Relaxed crystal structures

ZnAlPS (R3m), no spin, relaxed in r2SCAN:
{"group": "R3m", "cell": {"a": 3.847, "c": 37.613}, "sites": [["Zn", "3a", 0, 0, 0], ["Zn", "3a", 0, 0, 0.75], ["Al", "3a", 0, 0, 0.4989], ["Al", "3a", 0, 0, 0.2497], ["S", "3a", 0, 0, 0.0605], ["P", "3a", 0, 0, 0.8121], ["P", "3a", 0, 0, 0.563], ["S", "3a", 0, 0, 0.3112]]}
